Relaxed structures from a DFT study of a vacancy of W in W (Im-3m)

They can include metastable forms and reference structures, such as a clean host or a free molecule. Learned potentials proposed many of the starting structures, and made any amorphous part.

A periodic cell (W127), relaxed in PBEsol:
127
Lattice="0 12.6175 0 12.6175 0 0 0 0 -12.6175" pbc="T T T"
W 0 -0.001 -12.589
W 3.148 -0.001 -12.611
W 9.471 -0.001 -12.611
W 0 3.146 -12.611
W 3.144 3.143 -12.607
W 9.475 3.143 -12.607
W 0.001 9.47 -12.611
W 3.144 9.473 -12.607
W 9.475 9.473 -12.607
W 1.565 1.564 -11.028
W 4.735 1.574 -11.039
W 7.884 1.574 -11.039
W 11.053 1.564 -11.029
W 1.575 4.734 -11.039
W 4.729 4.728 -11.039
W 7.89 4.728 -11.039
W 11.043 4.734 -11.039
W 1.575 7.882 -11.039
W 4.729 7.888 -11.039
W 7.889 7.888 -11.039
W 11.043 7.882 -11.039
W 4.735 11.042 -11.039
W 7.884 11.042 -11.039
W 1.565 11.052 -11.029
W 11.053 11.052 -11.028
W 3.126 -0.001 -9.464
W 6.309 -0.001 -9.464
W 9.493 -0.001 -9.464
W 0.001 3.125 -9.464
W 3.148 3.146 -9.464
W 9.471 3.146 -9.464
W 6.309 3.154 -9.464
W 0.001 6.308 -9.464
W 3.155 6.308 -9.464
W 6.309 6.308 -9.464
W 9.463 6.308 -9.464
W 0 9.491 -9.464
W 3.148 9.47 -9.464
W 6.309 9.462 -9.464
W 9.471 9.47 -9.464
W 1.565 1.564 -7.899
W 4.735 1.574 -7.889
W 7.884 1.574 -7.889
W 11.053 1.564 -7.899
W 1.575 4.734 -7.889
W 4.729 4.728 -7.889
W 7.89 4.728 -7.889
W 11.043 4.734 -7.889
W 1.575 7.882 -7.889
W 4.729 7.888 -7.889
W 7.89 7.888 -7.889
W 11.043 7.882 -7.889
W 4.735 11.042 -7.889
W 7.884 11.042 -7.889
W 1.565 11.052 -7.899
W 11.053 11.052 -7.899
W 0 -0.001 -6.338
W 3.148 -0.001 -6.317
W 6.309 -0.001 -6.309
W 9.471 -0.001 -6.317
W 0.001 3.146 -6.317
W 3.144 3.143 -6.32
W 9.475 3.143 -6.32
W 6.309 3.154 -6.309
W 0.001 6.308 -6.309
W 3.155 6.308 -6.309
W 6.309 6.308 -6.306
W 9.463 6.308 -6.309
W 0.001 9.47 -6.317
W 3.144 9.473 -6.32
W 6.309 9.462 -6.309
W 9.474 9.473 -6.32
W 1.575 1.574 -4.729
W 4.729 1.574 -4.735
W 7.889 1.574 -4.735
W 11.043 1.574 -4.729
W 1.576 4.728 -4.735
W 4.732 4.73 -4.732
W 7.887 4.73 -4.733
W 11.043 4.728 -4.735
W 1.576 7.888 -4.735
W 4.732 7.886 -4.733
W 7.887 7.886 -4.732
W 11.043 7.888 -4.735
W 1.575 11.042 -4.729
W 4.729 11.042 -4.735
W 7.89 11.042 -4.735
W 11.043 11.042 -4.729
W 0 -0.001 -3.155
W 3.155 -0.001 -3.155
W 6.309 -0.001 -3.155
W 9.463 -0.001 -3.155
W 0.001 3.154 -3.155
W 3.155 3.154 -3.155
W 6.309 3.157 -3.155
W 9.463 3.154 -3.155
W 0.001 6.308 -3.155
W 3.158 6.308 -3.155
W 6.309 6.308 -3.155
W 9.461 6.308 -3.155
W 0.001 9.462 -3.155
W 3.155 9.462 -3.155
W 6.309 9.459 -3.155
W 9.463 9.462 -3.155
W 1.575 1.574 -1.581
W 4.729 1.574 -1.575
W 7.89 1.574 -1.575
W 11.043 1.574 -1.581
W 1.576 4.728 -1.575
W 4.732 4.73 -1.577
W 7.887 4.73 -1.577
W 11.043 4.728 -1.575
W 1.576 7.888 -1.575
W 4.732 7.886 -1.577
W 7.887 7.886 -1.577
W 11.043 7.888 -1.575
W 1.575 11.042 -1.581
W 4.729 11.042 -1.575
W 7.89 11.042 -1.575
W 11.043 11.042 -1.581
W 6.309 -0.001 -0.001
W 6.309 3.154 -0.001
W 0.001 6.308 -0.001
W 3.155 6.308 -0.001
W 6.309 6.308 -0.004
W 9.463 6.308 -0.001
W 6.309 9.462 -0.001
